Relaxed point defects in Ba3AgTeFO6 (P21/m)

Each is one defect in a periodic cell, named by the atoms that it adds and removes. Nearby atoms may have rearranged, and its site needn't be the most stable one. Unless it was free, the lattice is the bulk crystal's, which may come from another functional.

One interstitial Ag atom (Ag9Ba24F8O48Te8, charge +1), loosely relaxed in r2SCAN:
97
Lattice="0 -11.8198 0 12.2485 0 -0.015 3.0425 -5.9099 11.0473" pbc="T T T"
F 8.349 -7.386 0.558
F 3.081 -7.388 0.843
F 3.007 -1.475 0.898
F 8.782 -1.479 0.952
O 6.083 -10.446 1.336
O 12.47 -10.289 1.27
O 12.471 -4.494 1.271
O 6.086 -4.34 1.337
Ba 0.473 -7.391 1.356
Ba 5.944 -7.388 1.4
Ba 12.453 -1.484 1.411
Ba 6.067 -1.483 1.505
Ba 9.104 -10.525 1.586
Ba 9.103 -4.255 1.591
Ba 3.094 -10.406 1.655
Ba 3.095 -4.368 1.656
Ag 9.792 -7.386 2.144
O 10.951 -11.767 3.034
O 10.95 -3.017 3.039
O 7.495 -8.965 3.098
O 7.499 -5.812 3.115
Te 12.243 -10.349 3.244
O 4.741 -8.965 3.246
O 10.834 -9.027 3.162
O 4.742 -5.813 3.249
O 10.844 -5.759 3.165
Te 12.246 -4.43 3.246
Te 6.122 -10.317 3.325
Te 6.125 -4.461 3.327
O 1.392 -11.69 3.363
O 4.759 -11.685 3.396
O 7.474 -11.696 3.405
O 1.348 -8.969 3.397
O 1.355 -5.806 3.399
O 1.392 -3.086 3.364
O 4.759 -3.093 3.395
O 7.474 -3.078 3.405
Ag 3.079 -13.298 3.5
Ag 3.067 -7.389 3.506
Ag 9.223 -13.298 3.553
Ag 8.429 -7.417 4.396
O 12.041 -10.403 5.152
O 6.129 -10.159 5.217
O 6.128 -4.615 5.22
O 12.043 -4.381 5.153
Ba 6.13 -13.3 5.435
Ba 12.301 -13.302 5.398
Ba 12.352 -7.389 5.386
Ba 3.056 -10.388 5.57
Ba 9.223 -10.393 5.616
Ba 5.71 -7.387 5.584
Ba 3.056 -4.387 5.57
Ba 9.217 -4.393 5.611
O 3.247 -13.294 5.778
O 9.522 -13.29 5.812
O 3.009 -7.384 5.822
O 9.766 -7.359 5.994
O 7.845 -14.657 7.529
O 7.846 -11.936 7.536
Ag 6.146 -10.326 7.512
Ag 12.204 -10.313 7.479
Ag 6.144 -4.454 7.513
Ag 12.201 -4.471 7.483
O 13.999 -14.671 7.592
O 13.998 -11.928 7.597
O 7.899 -8.743 7.584
O 7.899 -6.024 7.603
Te 3.111 -13.299 7.678
Te 9.214 -13.298 7.706
O 4.398 -8.751 7.721
O 13.931 -8.764 7.735
Te 3.023 -7.39 7.742
O 4.394 -6.024 7.725
O 13.925 -6.02 7.742
O 4.463 -14.676 7.764
O 4.463 -11.922 7.769
O 10.543 -14.683 7.91
O 10.545 -11.914 7.917
Te 9.245 -7.386 7.862
O 10.56 -8.77 8.134
O 10.562 -6.008 8.161
Ba 6.18 -13.305 9.29
Ba 12.362 -13.304 9.302
Ba 6.146 -7.392 9.355
Ba 3.04 -16.233 9.55
Ba 3.042 -10.357 9.55
Ba 12.35 -7.401 9.484
Ba 9.034 -16.212 9.615
Ba 9.034 -10.373 9.612
O 3.042 -13.298 9.684
O 8.915 -13.298 9.662
O 3.059 -7.388 9.728
O 8.881 -7.395 9.809
F 6.241 -16.267 10.118
F 12.629 -16.173 10.132
F 12.627 -10.365 10.132
F 6.242 -10.278 10.119

One interstitial Ba atom (Ag8Ba25F8O48Te8, charge +2), loosely relaxed in r2SCAN:
97
Lattice="0 -11.8198 0 12.2485 0 -0.015 3.0425 -5.9099 11.0473" pbc="T T T"
Ba 10.562 -0.127 0.038
F 8.753 -1.821 0.692
F 8.733 -7.236 0.906
F 3.217 -1.328 0.904
F 3.084 -7.318 0.966
O 12.519 -10.321 1.177
O 12.603 -4.471 1.332
O 6.073 -10.172 1.386
Ba 12.516 -7.418 1.422
O 6.117 -4.455 1.35
Ba 6.011 -7.319 1.498
Ba 6.106 -1.474 1.455
Ba 9.123 -4.453 1.611
Ba 0.646 -1.778 1.583
Ba 3.077 -10.32 1.666
Ba 3.148 -4.618 1.719
Ba 8.871 -9.78 1.784
O 10.813 -11.702 2.592
O 10.952 -8.932 3.043
O 10.928 -5.868 2.982
O 11.03 -3.075 3.102
O 4.755 -11.732 3.237
Te 12.172 -10.434 3.176
O 7.499 -11.56 3.284
O 7.523 -5.735 3.348
Te 12.277 -4.535 3.307
Te 6.158 -4.395 3.348
O 4.755 -3.07 3.282
O 7.493 -2.99 3.3
Ag 9.282 -13.213 3.422
O 1.245 -11.834 3.365
Te 6.026 -10.308 3.376
O 4.604 -8.998 3.404
O 1.344 -5.939 3.42
O 4.81 -5.801 3.407
O 1.324 -9.147 3.512
O 7.284 -8.819 3.493
Ag 3.106 -13.297 3.587
Ag 9.25 -7.294 3.621
O 1.481 -3.249 3.584
Ag 3.069 -7.42 3.863
O 11.661 -10.669 4.994
O 11.916 -4.596 5.189
O 5.993 -10.431 5.273
Ba 12.13 -7.426 5.348
O 6.13 -4.334 5.258
Ba 12.215 -13.444 5.489
Ba 6.203 -13.296 5.457
Ba 6.136 -7.337 5.487
Ba 8.991 -10.418 5.619
Ba 3.14 -10.344 5.601
Ba 9.143 -4.372 5.594
Ba 3.223 -4.334 5.553
O 9.365 -13.273 5.768
O 3.313 -13.075 5.82
O 8.878 -7.141 5.812
O 2.502 -6.929 6.027
Ag 12.297 -10.443 7.128
O 10.32 -8.852 7.412
Ag 12.421 -4.624 7.442
O 4.326 -8.593 7.482
Ag 6.196 -4.453 7.529
O 7.934 -14.682 7.649
O 14.115 -14.664 7.577
O 7.87 -11.958 7.641
Ag 6.051 -10.323 7.566
O 7.652 -8.718 7.649
O 10.667 -14.653 7.735
O 4.606 -14.497 7.69
Te 9.277 -13.303 7.692
Te 3.138 -13.21 7.705
O 13.969 -11.916 7.705
Te 9.056 -7.389 7.689
O 10.592 -11.904 7.834
O 13.924 -8.79 7.775
Te 2.938 -7.316 7.837
O 10.51 -6.13 7.763
O 4.3 -5.944 7.795
O 4.431 -11.804 7.954
O 7.773 -5.995 8.009
O 13.837 -6.072 8.479
Ba 11.904 -8.007 9.153
Ba 12.303 -13.285 9.398
Ba 6.269 -13.24 9.391
Ba 6.067 -7.483 9.381
Ba 3.532 -15.988 9.495
Ba 9.263 -16.208 9.571
Ba 2.993 -10.359 9.62
Ba 9.04 -10.399 9.553
O 3.051 -13.323 9.702
O 9.151 -13.316 9.684
O 9.178 -7.633 9.656
O 3.227 -7.574 9.848
F 6.171 -15.935 10.145
F 12.461 -10.503 10.074
F 6.337 -10.279 10.19
F 12.022 -16.002 10.259

One interstitial Te atom (Ag8Ba24F8O48Te9, charge +4), loosely relaxed in r2SCAN:
97
Lattice="0 -11.8198 0 12.2485 0 -0.015 3.0425 -5.9099 11.0473" pbc="T T T"
F 8.503 -8.126 0.769
F 3.209 -7.211 0.811
F 8.752 -1.383 0.889
F 2.99 -1.333 0.94
Ba 0.666 -7.435 1.228
O 12.533 -10.318 1.317
O 6.074 -10.395 1.386
Ba 5.948 -7.563 1.35
O 12.124 -4.581 1.358
O 5.91 -4.123 1.373
Ba 12.438 -1.425 1.393
Ba 9.256 -3.849 1.499
Ba 6.05 -1.414 1.464
Ba 8.983 -10.562 1.552
Ba 3.127 -10.464 1.641
Ba 3.209 -4.445 1.644
Te 9.865 -7.092 2.415
O 7.614 -5.733 2.501
O 10.756 -8.702 2.82
O 10.902 -11.61 3.037
O 1.454 -3.056 3.121
O 4.95 -5.932 3.225
O 4.721 -11.776 3.326
Te 12.32 -10.355 3.26
O 4.651 -9.055 3.337
O 1.402 -5.806 3.268
Te 6.201 -4.484 3.269
Te 12.359 -4.391 3.281
O 10.971 -3.053 3.306
O 7.418 -11.765 3.395
Te 6.07 -10.375 3.389
O 7.413 -9.005 3.419
O 1.309 -8.907 3.368
O 7.506 -3.087 3.373
Ag 3.174 -13.42 3.519
O 1.38 -11.688 3.522
Ag 3.101 -7.36 3.557
O 10.894 -5.867 3.551
Ag 9.22 -13.192 3.669
O 4.833 -3.317 3.869
Ag 8.196 -6.65 4.229
O 6.819 -5.162 5.016
O 11.856 -10.115 5.077
O 12.384 -4.365 5.183
O 5.973 -10.411 5.3
Ba 12.384 -13.279 5.522
Ba 6.104 -13.214 5.485
Ba 3.094 -10.457 5.614
Ba 9.071 -10.259 5.583
Ba 5.688 -7.669 5.649
Ba 12.317 -7.399 5.554
O 9.319 -7.437 5.725
Ba 2.959 -4.461 5.673
Ba 9.463 -4.169 5.72
O 3.022 -13.389 5.787
O 2.955 -7.558 5.84
O 9.646 -13.178 5.874
Ag 6.112 -4.453 7.123
Ag 12.195 -10.371 7.447
O 7.912 -14.593 7.497
O 7.896 -11.872 7.58
O 7.75 -8.673 7.635
Ag 12.24 -4.397 7.601
O 4.445 -14.787 7.666
Te 3.108 -13.364 7.692
O 4.491 -12.028 7.655
O 14.012 -11.966 7.694
Ag 6.108 -10.378 7.656
O 10.477 -8.705 7.713
Te 9.132 -7.328 7.695
O 4.353 -6.087 7.685
O 13.873 -6.083 7.674
O 7.798 -5.958 7.657
O 10.501 -5.961 7.709
O 13.966 -14.698 7.767
Te 9.268 -13.214 7.757
O 4.345 -8.818 7.806
O 13.855 -8.813 7.82
Te 2.976 -7.452 7.764
O 10.597 -14.614 7.951
O 10.594 -11.853 8.058
Ba 6.194 -13.436 9.245
Ba 6.094 -7.326 9.378
Ba 12.177 -7.331 9.36
Ba 9.051 -16.224 9.542
Ba 12.351 -13.239 9.457
Ba 3.045 -16.314 9.552
Ba 3.014 -10.403 9.56
Ba 9.039 -10.271 9.565
O 3.18 -13.349 9.684
O 8.94 -13.289 9.694
O 2.998 -7.38 9.747
O 9.089 -7.335 9.678
F 12.605 -16.53 10.116
F 6.28 -16.148 10.094
F 12.534 -10.514 10.144
F 6.225 -10.078 10.165

One interstitial Te atom (Ag8Ba24F8O48Te9, charge +3, atomic moments summing to 0.8 μB), loosely relaxed in r2SCAN:
97
Lattice="0 -11.8198 0 12.2485 0 -0.015 3.0425 -5.9099 11.0473" pbc="T T T"
F 8.432 -8.196 0.654
F 3.22 -7.181 0.8
F 8.748 -1.398 0.909
F 2.971 -1.341 0.939
Ba 0.655 -7.407 1.211
O 0.371 -10.399 1.307
O 12.181 -4.522 1.348
O 6.064 -10.408 1.399
Ba 5.968 -7.544 1.371
O 5.877 -4.137 1.351
Ba 12.452 -1.435 1.407
Ba 8.957 -10.57 1.544
Ba 9.252 -3.887 1.51
Ba 6.043 -1.441 1.48
Ba 3.126 -10.467 1.648
Ba 3.201 -4.436 1.667
Te 9.826 -7.135 2.35
O 7.622 -5.715 2.52
O 10.888 -8.72 2.566
O 10.897 -11.602 2.997
Te 12.305 -10.334 3.224
O 4.945 -5.938 3.235
O 1.448 -3.066 3.197
O 4.712 -11.777 3.346
O 4.654 -9.053 3.343
O 1.333 -8.916 3.342
O 1.377 -5.818 3.285
Te 6.214 -4.493 3.256
Te 12.337 -4.4 3.285
O 7.488 -3.054 3.326
O 10.967 -3.043 3.305
O 7.409 -11.773 3.415
Te 6.066 -10.381 3.4
O 7.416 -9.023 3.419
Ag 3.154 -13.402 3.519
Ag 3.098 -7.359 3.531
O 10.854 -5.857 3.484
O 1.346 -11.673 3.589
Ag 9.223 -13.197 3.667
O 4.822 -3.309 3.812
Ag 8.212 -6.745 4.331
O 11.77 -10.022 5.014
O 6.787 -5.082 5.017
O 12.33 -4.4 5.193
O 5.967 -10.404 5.311
Ba 12.373 -13.311 5.516
Ba 6.1 -13.239 5.472
Ba 12.319 -7.354 5.54
Ba 3.098 -10.441 5.607
Ba 9.045 -10.26 5.603
Ba 5.685 -7.632 5.63
Ba 2.963 -4.444 5.657
Ba 9.428 -4.218 5.737
O 3.03 -13.385 5.788
O 2.983 -7.512 5.823
O 9.467 -7.486 5.823
O 9.636 -13.215 5.877
Ag 6.109 -4.448 7.131
Ag 12.182 -10.354 7.349
O 7.914 -14.616 7.525
O 7.876 -11.899 7.569
O 7.764 -8.678 7.642
O 7.851 -5.965 7.629
Ag 12.236 -4.399 7.633
O 4.42 -14.779 7.681
Te 3.098 -13.348 7.693
O 4.493 -12.023 7.657
O 14.017 -11.934 7.678
Ag 6.115 -10.372 7.658
Te 2.991 -7.438 7.748
Te 9.171 -7.352 7.747
O 4.362 -6.066 7.697
O 13.883 -6.076 7.673
O 13.943 -14.669 7.763
Te 9.264 -13.227 7.763
O 4.369 -8.794 7.786
O 13.887 -8.813 7.774
O 10.546 -5.993 7.814
O 10.479 -8.757 7.909
O 10.599 -14.613 7.98
O 10.576 -11.85 8.038
Ba 6.184 -13.443 9.245
Ba 12.232 -7.383 9.392
Ba 6.113 -7.313 9.373
Ba 12.356 -13.178 9.452
Ba 3.041 -10.379 9.549
Ba 3.038 -16.307 9.557
Ba 9.068 -16.232 9.564
Ba 9.009 -10.29 9.597
O 3.159 -13.324 9.679
O 8.926 -13.271 9.7
O 3.004 -7.39 9.735
O 9.016 -7.318 9.729
F 12.658 -16.584 10.136
F 6.295 -16.146 10.101
F 12.566 -10.428 10.114
F 6.157 -10.059 10.18

F in place of one O atom (Ag8Ba24F9O47Te8, charge +1), loosely relaxed in r2SCAN:
96
Lattice="0 -11.8198 0 12.2485 0 -0.015 3.0425 -5.9099 11.0473" pbc="T T T"
F 2.805 -7.467 0.919
F 8.884 -7.452 0.909
F 2.807 -1.459 0.921
F 8.885 -1.469 0.911
F 0.332 -10.328 1.005
O 6.203 -10.341 1.337
O 6.26 -4.429 1.329
O 12.422 -4.43 1.308
Ba 12.354 -7.354 1.426
Ba 12.354 -1.519 1.423
Ba 6.173 -7.392 1.477
Ba 6.173 -1.474 1.477
Ba 9.026 -10.337 1.586
Ba 9.105 -4.425 1.646
Ba 3.042 -10.337 1.65
Ba 3.009 -4.424 1.655
O 10.899 -11.678 2.931
O 10.898 -9.007 2.954
O 10.87 -5.815 3.106
O 10.872 -3.052 3.119
O 4.734 -11.714 3.217
O 4.735 -8.97 3.22
O 4.739 -5.805 3.168
O 4.741 -3.057 3.177
Te 6.087 -10.343 3.335
Te 6.09 -4.432 3.32
Te 12.207 -4.435 3.298
O 1.285 -11.677 3.381
O 7.46 -11.706 3.4
Te 12.166 -10.346 3.437
O 1.28 -9.007 3.399
O 7.458 -8.975 3.403
O 1.333 -5.796 3.435
O 7.462 -5.795 3.421
O 1.33 -3.07 3.446
O 7.462 -3.068 3.428
Ag 3.037 -13.285 3.531
Ag 9.224 -13.258 3.536
Ag 3.038 -7.396 3.529
Ag 9.22 -7.418 3.537
O 5.957 -10.345 5.245
O 5.893 -4.438 5.223
O 11.965 -4.442 5.198
O 11.835 -10.359 5.258
Ba 12.24 -13.378 5.518
Ba 6.108 -13.318 5.462
Ba 6.109 -7.366 5.463
Ba 12.239 -7.303 5.518
Ba 3.169 -10.342 5.633
Ba 3.097 -4.433 5.552
Ba 9.149 -4.433 5.588
Ba 9.036 -10.342 5.65
O 9.45 -13.277 5.837
O 3.296 -13.24 5.806
O 3.296 -7.442 5.806
O 9.451 -7.408 5.838
O 13.954 -14.642 7.544
O 13.953 -6.041 7.545
Ag 6.115 -4.432 7.528
Ag 12.221 -4.432 7.52
O 7.85 -14.667 7.602
O 7.827 -11.946 7.623
O 13.947 -11.927 7.599
Ag 6.109 -10.342 7.575
Ag 12.215 -10.341 7.555
O 13.948 -8.755 7.603
O 7.829 -8.741 7.626
O 7.848 -6.02 7.601
Te 3.079 -13.277 7.707
Te 9.21 -13.298 7.744
Te 3.079 -7.402 7.707
Te 9.211 -7.385 7.745
O 4.432 -14.649 7.829
O 4.43 -6.03 7.831
O 10.569 -14.659 7.904
O 4.412 -11.899 7.895
O 10.538 -11.916 7.942
O 4.413 -8.78 7.896
O 10.538 -8.768 7.941
O 10.567 -6.023 7.906
Ba 2.978 -16.249 9.432
Ba 6.163 -13.31 9.391
Ba 12.302 -13.289 9.41
Ba 6.164 -7.371 9.393
Ba 12.3 -7.391 9.409
Ba 9.09 -16.252 9.567
Ba 2.974 -10.341 9.579
Ba 9.082 -10.342 9.6
O 2.894 -13.314 9.701
O 8.991 -13.315 9.731
O 2.893 -7.364 9.701
O 8.991 -7.368 9.732
F 6.378 -16.264 10.139
F 12.553 -16.258 10.115
F 6.367 -10.354 10.16
F 12.532 -10.351 10.157

F in place of one Ag atom (Ag7Ba24F9O48Te8, charge -2), loosely relaxed in r2SCAN:
96
Lattice="0 -11.8198 0 12.2485 0 -0.015 3.0425 -5.9099 11.0473" pbc="T T T"
F 10.487 -5.925 0.1
F 8.584 -7.968 0.728
F 2.774 -7.203 0.857
F 2.726 -1.492 0.852
F 8.954 -1.433 0.874
O 6.303 -10.336 1.245
O 12.299 -10.313 1.282
O 6.247 -4.383 1.278
Ba 6.13 -7.42 1.364
Ba 12.292 -7.281 1.401
O 12.512 -4.285 1.366
Ba 6.207 -1.535 1.389
Ba 12.296 -1.442 1.451
Ba 9.091 -10.408 1.61
Ba 2.929 -10.291 1.578
Ba 3.001 -4.421 1.613
Ba 9.154 -4.306 1.578
O 4.684 -11.738 2.882
O 4.705 -8.978 3.022
O 4.747 -5.838 3.072
O 10.854 -11.671 3.217
Te 6.02 -10.384 3.226
O 10.843 -8.921 3.165
O 10.884 -5.721 3.155
O 4.747 -3.088 3.189
O 10.909 -2.977 3.166
O 1.323 -11.652 3.338
Te 12.2 -10.29 3.282
O 1.32 -8.92 3.326
Ag 9.169 -7.378 3.338
O 7.474 -5.83 3.266
Te 6.094 -4.47 3.258
Te 12.248 -4.366 3.336
O 7.35 -11.787 3.352
O 7.447 -3.093 3.427
Ag 3.076 -13.251 3.48
Ag 9.154 -13.259 3.526
O 7.404 -9.058 3.467
O 1.354 -5.748 3.454
O 1.381 -3.02 3.531
Ag 3.057 -7.39 3.598
O 5.642 -10.473 5.099
O 12.115 -10.274 5.184
O 5.927 -4.574 5.162
O 12.001 -4.395 5.23
Ba 6.074 -13.318 5.432
Ba 6.181 -7.421 5.376
Ba 12.275 -13.188 5.48
Ba 12.176 -7.41 5.466
Ba 9.192 -4.42 5.519
Ba 2.866 -10.312 5.641
Ba 9.368 -10.333 5.605
Ba 3.047 -4.401 5.552
O 9.205 -7.275 5.701
O 9.487 -13.433 5.774
O 3.233 -13.112 5.78
O 3.462 -7.237 5.875
O 7.829 -11.954 7.431
Ag 6.094 -10.337 7.37
O 13.988 -14.632 7.53
O 7.834 -8.773 7.548
O 13.946 -8.664 7.49
Ag 6.069 -4.489 7.493
Ag 12.233 -4.384 7.519
O 7.827 -14.675 7.578
O 4.484 -14.619 7.624
O 10.543 -8.696 7.586
Te 9.175 -7.371 7.617
O 14.012 -5.951 7.584
Te 3.107 -13.261 7.687
Te 9.195 -13.307 7.665
O 10.544 -11.946 7.749
O 13.966 -11.926 7.677
O 7.771 -6.048 7.678
O 10.492 -5.965 7.724
Te 3.086 -7.359 7.758
O 10.519 -14.689 7.949
O 4.417 -11.858 7.915
O 4.389 -8.776 7.929
O 4.445 -6.03 8.131
Ba 6.167 -13.264 9.338
Ba 12.221 -7.409 9.287
Ba 12.291 -13.212 9.355
Ba 6.211 -7.543 9.38
Ba 9.091 -16.248 9.536
Ba 9.247 -10.305 9.474
Ba 2.932 -16.203 9.559
O 3.074 -13.453 9.645
O 8.958 -13.198 9.646
Ba 2.779 -10.334 9.569
O 9.114 -7.419 9.625
O 2.769 -7.45 9.738
F 12.515 -16.51 10.103
F 6.422 -15.948 10.125
F 6.523 -10.247 10.119
F 11.857 -9.902 10.072

F in place of one Ba atom (Ag8Ba23F9O48Te8, charge -3), loosely relaxed in r2SCAN:
96
Lattice="0 -11.8198 0 12.2485 0 -0.015 3.0425 -5.9099 11.0473" pbc="T T T"
F 10.316 -6.145 0.194
F 8.412 -8.091 0.693
F 2.617 -1.31 0.816
F 2.854 -7.073 0.851
F 9.202 -1.278 0.942
O 6.336 -10.376 1.28
O 12.353 -10.432 1.3
Ba 12.331 -7.18 1.32
O 6.208 -4.458 1.317
Ba 6.049 -7.445 1.396
Ba 6.378 -1.592 1.411
Ba 12.201 -1.499 1.399
O 12.481 -4.4 1.481
Ba 2.932 -10.415 1.639
Ba 9.142 -10.407 1.603
Ba 2.983 -4.383 1.643
Ba 9.226 -4.438 1.628
O 4.79 -11.844 2.888
O 10.842 -8.914 3.048
O 4.726 -9.074 3.085
O 4.706 -5.824 3.172
O 4.818 -3.076 3.208
O 10.861 -3.026 3.184
O 10.877 -11.662 3.277
Te 6.078 -10.445 3.254
Te 12.204 -10.269 3.283
O 1.298 -8.885 3.255
O 7.438 -5.923 3.266
O 10.95 -5.774 3.335
Te 6.115 -4.506 3.284
O 7.45 -11.809 3.364
Te 12.263 -4.355 3.396
O 7.524 -3.177 3.412
Ag 3.096 -13.249 3.451
O 1.341 -11.609 3.483
O 7.425 -9.093 3.539
Ag 3.052 -7.432 3.471
Ag 9.181 -7.402 3.459
O 1.342 -2.938 3.461
O 1.421 -5.672 3.608
Ag 9.191 -13.315 3.664
O 5.723 -10.578 5.124
O 12.062 -10.127 5.202
O 6 -4.582 5.188
O 12.027 -4.231 5.288
Ba 5.999 -13.375 5.42
Ba 12.379 -13.238 5.445
Ba 6.048 -7.431 5.433
Ba 12.291 -7.365 5.43
Ba 9.263 -10.282 5.561
Ba 3.104 -4.485 5.578
Ba 9.228 -4.38 5.585
O 3.156 -13.453 5.726
Ba 3.015 -10.372 5.792
O 3.243 -7.455 5.76
O 9.413 -7.118 5.812
O 9.671 -13.055 5.892
O 7.814 -14.474 7.394
Ag 6.12 -10.365 7.443
O 13.928 -12.118 7.529
O 7.808 -8.657 7.451
O 13.861 -8.688 7.531
O 14.028 -6.01 7.523
Ag 12.234 -4.462 7.54
Ag 6.18 -4.442 7.521
O 14.071 -14.816 7.643
O 4.541 -14.731 7.635
O 4.498 -12.032 7.553
O 7.988 -11.762 7.605
Te 3.134 -13.376 7.653
Te 9.249 -13.222 7.75
Ag 12.318 -10.393 7.695
O 4.438 -8.802 7.722
O 10.531 -8.699 7.712
Te 3.085 -7.445 7.685
Te 9.191 -7.323 7.708
O 4.496 -6.093 7.742
O 7.827 -5.95 7.72
O 10.458 -14.713 7.92
O 10.518 -5.954 8.026
O 10.676 -11.971 8.154
Ba 6.106 -13.185 9.321
Ba 6.101 -7.571 9.346
Ba 12.455 -13.504 9.414
Ba 12.362 -7.344 9.365
Ba 3.151 -16.299 9.524
Ba 9.016 -16.184 9.603
O 3.19 -13.503 9.604
Ba 9.184 -10.269 9.595
O 2.968 -7.291 9.645
O 8.851 -13.337 9.69
O 8.96 -7.452 9.692
F 12.732 -16.381 10.115
F 6.301 -15.896 10.168
F 6.569 -10.182 10.165
F 11.522 -9.546 10.385

F in place of one Te atom (Ag8Ba24F9O48Te7, charge -1, atomic moments summing to 3.7 μB), loosely relaxed in r2SCAN:
96
Lattice="0 -11.8198 0 12.2485 0 -0.015 3.0425 -5.9099 11.0473" pbc="T T T"
O 12.072 -10.115 0.816
F 8.992 -1.805 0.811
F 9.03 -7.31 0.916
F 2.639 -7.243 0.95
F 2.608 -1.732 0.897
O 6.602 -10.263 1.289
O 6.409 -4.447 1.326
Ba 6.352 -1.541 1.34
Ba 6.281 -7.45 1.406
O 12.278 -4.57 1.37
Ba 9.209 -4.497 1.564
Ba 2.846 -4.389 1.589
Ba 12.242 -1.158 1.601
Ba 9.443 -10.264 1.738
Ba 12.209 -7.55 1.661
Ba 2.558 -10.225 1.759
O 4.722 -11.718 2.545
O 4.758 -8.996 2.931
O 4.712 -5.806 2.935
O 4.803 -3.059 2.987
O 10.813 -2.984 3.039
F 12.658 -10.933 3.144
Te 6.058 -10.412 3.176
Te 6.089 -4.484 3.273
Te 12.174 -4.337 3.34
O 1.292 -2.973 3.3
O 10.439 -11.96 3.413
O 7.334 -11.872 3.409
O 7.392 -5.914 3.438
O 10.786 -5.706 3.403
Ag 9.046 -13.413 3.513
Ag 3.467 -13.283 3.53
O 10.583 -8.69 3.45
Ag 3.159 -7.254 3.497
O 7.51 -3.195 3.534
O 2.031 -11.991 3.633
O 7.413 -9.093 3.644
O 1.635 -8.596 3.571
Ag 9.08 -7.327 3.578
O 1.308 -5.679 3.578
O 5.505 -10.647 4.995
O 5.709 -4.533 5.132
O 11.994 -4.089 5.226
Ba 12.28 -12.987 5.262
Ba 12.22 -7.578 5.393
Ba 9.431 -10.347 5.468
Ba 2.813 -10.24 5.54
Ba 6.113 -7.396 5.527
Ba 6.197 -13.304 5.592
Ba 2.922 -4.426 5.587
O 3.334 -13.485 5.732
O 12.086 -10.266 5.717
Ba 9.292 -4.409 5.655
O 3.309 -7.464 5.8
O 9.391 -13.328 5.89
O 9.364 -7.442 5.871
Ag 6.122 -10.291 7.2
O 13.973 -11.952 7.474
O 13.962 -6.04 7.52
Ag 6.105 -4.409 7.457
Ag 12.206 -4.41 7.455
O 13.995 -14.655 7.594
Te 3.112 -13.282 7.648
O 7.787 -6.018 7.598
O 7.789 -14.648 7.676
O 4.455 -11.908 7.711
O 7.806 -11.932 7.652
O 13.972 -8.751 7.707
O 7.769 -8.733 7.715
Te 3.1 -7.388 7.715
O 4.491 -14.623 7.84
Te 9.177 -13.299 7.788
Ag 12.223 -10.338 7.752
Te 9.154 -7.38 7.766
O 4.454 -6.017 7.758
O 4.458 -8.744 7.902
O 10.479 -5.982 7.893
O 10.484 -14.695 8.013
O 10.53 -11.935 8
O 10.507 -8.739 8.027
Ba 12.368 -13.378 9.374
Ba 12.326 -7.235 9.353
Ba 2.99 -16.22 9.459
Ba 6.091 -13.249 9.453
Ba 6.101 -7.293 9.458
O 2.956 -13.188 9.618
Ba 3.111 -10.369 9.596
Ba 8.96 -10.355 9.56
Ba 9.034 -16.253 9.659
O 2.949 -7.292 9.693
O 8.939 -7.316 9.746
O 8.927 -13.274 9.774
F 12.627 -10.564 10.046
F 12.386 -16.33 10.093
F 6.19 -10.458 10.077
F 6.303 -16.3 10.216

F in place of one Te atom (Ag8Ba24F9O48Te7, charge -3, atomic moments summing to 3.7 μB), relaxed in r2SCAN:
96
Lattice="0 -11.8198 0 12.2485 0 -0.015 3.0425 -5.9099 11.0473" pbc="T T T"
O 12.174 -10.809 0.574
F 9.036 -7.071 0.841
F 2.512 -6.991 0.82
F 2.498 -1.727 0.849
F 9.102 -1.614 0.876
O 6.733 -10.42 1.281
O 6.509 -4.468 1.304
Ba 6.388 -7.348 1.388
O 12.252 -4.302 1.396
Ba 6.396 -1.419 1.403
Ba 2.806 -4.409 1.582
Ba 9.238 -4.385 1.595
Ba 12.28 -7.68 1.691
Ba 2.547 -10.497 1.8
Ba 9.551 -10.4 1.821
Ba 12.213 -1.353 1.786
F 12.222 -10.12 2.488
O 4.773 -9.024 2.54
O 4.764 -3.043 2.782
O 4.849 -11.726 2.853
O 4.776 -5.787 2.92
O 10.826 -5.888 3.091
Te 6.097 -10.292 3.157
Te 6.071 -4.39 3.233
O 1.301 -5.859 3.347
Ag 3.303 -7.366 3.39
Te 12.16 -4.522 3.386
Ag 3.238 -13.444 3.462
O 10.569 -12.004 3.536
O 7.357 -8.835 3.462
O 1.76 -8.722 3.528
O 10.491 -8.696 3.53
O 10.769 -3.185 3.461
O 7.395 -2.994 3.467
Ag 9.045 -13.38 3.631
O 1.656 -12.079 3.566
Ag 9.051 -7.253 3.607
O 7.443 -5.702 3.614
O 1.278 -3.186 3.612
O 7.449 -11.595 3.651
O 5.499 -10.121 4.983
O 5.575 -4.275 5.065
Ba 12.312 -7.668 5.338
O 11.998 -4.785 5.282
Ba 12.28 -13.03 5.37
Ba 6.091 -13.231 5.5
Ba 2.751 -10.37 5.458
Ba 9.492 -10.347 5.487
Ba 6.108 -7.452 5.547
Ba 2.871 -4.47 5.538
O 12.115 -10.37 5.682
O 3.29 -7.354 5.729
Ba 9.316 -4.427 5.701
O 3.36 -13.137 5.83
O 9.442 -7.298 5.95
O 9.417 -13.266 5.966
Ag 6.141 -10.393 7.207
Ag 6.145 -4.448 7.321
O 13.983 -14.609 7.473
O 13.989 -8.77 7.547
O 13.979 -6.058 7.54
Ag 12.203 -4.425 7.507
Te 3.125 -7.427 7.63
O 4.486 -14.667 7.734
O 7.828 -14.695 7.666
Te 3.143 -13.27 7.717
O 14.032 -11.901 7.74
O 7.799 -8.715 7.653
O 4.493 -6.052 7.736
O 7.81 -5.996 7.71
Te 9.172 -13.309 7.844
O 7.769 -11.974 7.763
Ag 12.227 -10.349 7.76
O 4.499 -8.772 7.752
Te 9.177 -7.362 7.831
O 10.506 -14.698 8.026
O 4.525 -11.952 7.99
O 10.508 -11.935 8.124
O 10.514 -8.736 8.061
O 10.498 -5.98 8.11
Ba 3.008 -16.27 9.303
Ba 12.392 -13.415 9.381
Ba 6.081 -7.361 9.447
Ba 12.415 -7.33 9.366
Ba 6.117 -13.452 9.477
Ba 3.144 -10.298 9.593
Ba 8.931 -10.314 9.592
O 2.987 -7.45 9.588
Ba 9.035 -16.247 9.718
O 2.965 -13.436 9.689
O 8.917 -13.361 9.821
O 8.889 -7.402 9.815
F 12.484 -16.123 10.13
F 6.22 -10.177 10.08
F 12.683 -10.154 10.089
F 6.306 -16.244 10.219
